Relaxed structures: Fm-3m BaTe(100) on Cmcm CsCuO(100)

2 cells of BaTe(100) on 1 of CsCuO(100), with [011] along [001]; the film is strained by +2.9% and −1.0% in the plane and +0.0% along its normal. The learned potential PET-MAD placed the film on the substrate, for up to three pairs of terminations. DFT then relaxed up to 6 Å on each side of the interface, with the rest of the substrate held and the rest of the film rigid, and the same atoms of each slab alone.

The interface (12 Ba, 16 Cs, 16 Cu, 16 O and 12 Te atoms), relaxed in r2SCAN+rVV10:
72
Lattice="4.9161 0 0 0 10.2176 0 0 0 56" pbc="T T F"
Cs 1.233 2.037 6.96
Cs 3.693 8.2 6.965
O 3.677 3.778 7.116
Cu 2.45 5.121 7.108
Cu 4.91 5.117 7.108
O 1.221 6.461 7.115
Cu 0 0.002 9.898
Cu 2.457 0.006 9.898
O 1.227 1.343 9.892
O 3.684 8.884 9.899
Cs 3.691 3.24 10.04
Cs 1.236 6.99 10.043
Cs 1.229 1.838 12.999
O 3.687 3.764 12.999
Cu 0 5.109 12.999
Cu 2.458 5.109 12.999
O 1.229 6.453 12.999
Cs 3.687 8.38 12.999
Cu 0 0 16.002
Cu 2.458 0 16.002
O 1.229 1.344 16.002
Cs 3.687 3.271 16.002
Cs 1.229 6.947 16.002
O 3.687 8.873 16.002
Cs 1.229 1.838 19.005
O 3.687 3.764 19.005
Cu 0 5.109 19.005
Cu 2.458 5.109 19.005
O 1.229 6.453 19.005
Cs 3.687 8.38 19.005
Cu 0 0 22.009
Cu 2.458 0 22.009
O 1.229 1.344 22.009
Cs 3.687 3.271 22.009
Cs 1.229 6.947 22.009
O 3.687 8.873 22.009
Cs 1.207 1.754 24.949
Cu 2.434 5.021 25.048
Cu 4.887 5.021 25.048
O 1.202 6.341 24.992
Cs 3.674 8.41 24.97
O 3.66 3.687 25.105
O 1.206 9.523 26.71
Cu 2.431 0.027 27.828
Cu 4.9 0.032 27.828
Cs 1.189 6.983 27.87
Cs 3.644 3.415 28.098
O 3.663 0.772 28.913
Ba 3.632 0.667 31.331
Te 1.174 3.446 31.338
Te 1.173 8.297 31.548
Ba 3.631 5.877 31.83
Te 3.626 0.757 35.024
Ba 1.168 3.256 34.987
Ba 1.168 8.457 35.045
Te 3.625 5.843 35.136
Ba 3.623 0.742 38.551
Te 1.165 3.297 38.551
Ba 3.623 5.851 38.551
Te 1.165 8.405 38.551
Te 3.623 0.742 42.061
Ba 1.165 3.297 42.061
Te 3.623 5.851 42.061
Ba 1.165 8.405 42.061
Ba 3.63 0.748 45.575
Te 1.168 3.302 45.554
Ba 3.63 5.857 45.575
Te 1.168 8.411 45.554
Te 3.628 0.747 49.043
Ba 1.172 3.299 48.964
Te 3.628 5.856 49.043
Ba 1.172 8.408 48.964

The strained slab of Fm-3m BaTe(100) alone (12 Ba and 12 Te atoms), relaxed in r2SCAN+rVV10:
24
Lattice="4.9161 0 0 0 10.2176 0 0 0 30.72" pbc="T T F"
Te 1.162 3.291 6.624
Te 1.162 8.4 6.624
Ba 3.623 0.734 6.702
Ba 3.623 5.843 6.702
Te 3.617 0.737 10.112
Ba 1.161 3.289 10.09
Te 3.617 5.846 10.112
Ba 1.161 8.398 10.09
Ba 3.616 0.732 13.604
Te 1.158 3.287 13.604
Ba 3.616 5.841 13.604
Te 1.158 8.396 13.604
Te 3.616 0.732 17.114
Ba 1.158 3.287 17.114
Te 3.616 5.841 17.114
Ba 1.158 8.396 17.114
Ba 3.623 0.738 20.628
Te 1.161 3.292 20.607
Ba 3.623 5.847 20.628
Te 1.161 8.401 20.607
Ba 1.165 3.289 24.018
Ba 1.165 8.398 24.018
Te 3.621 0.737 24.096
Te 3.621 5.846 24.096
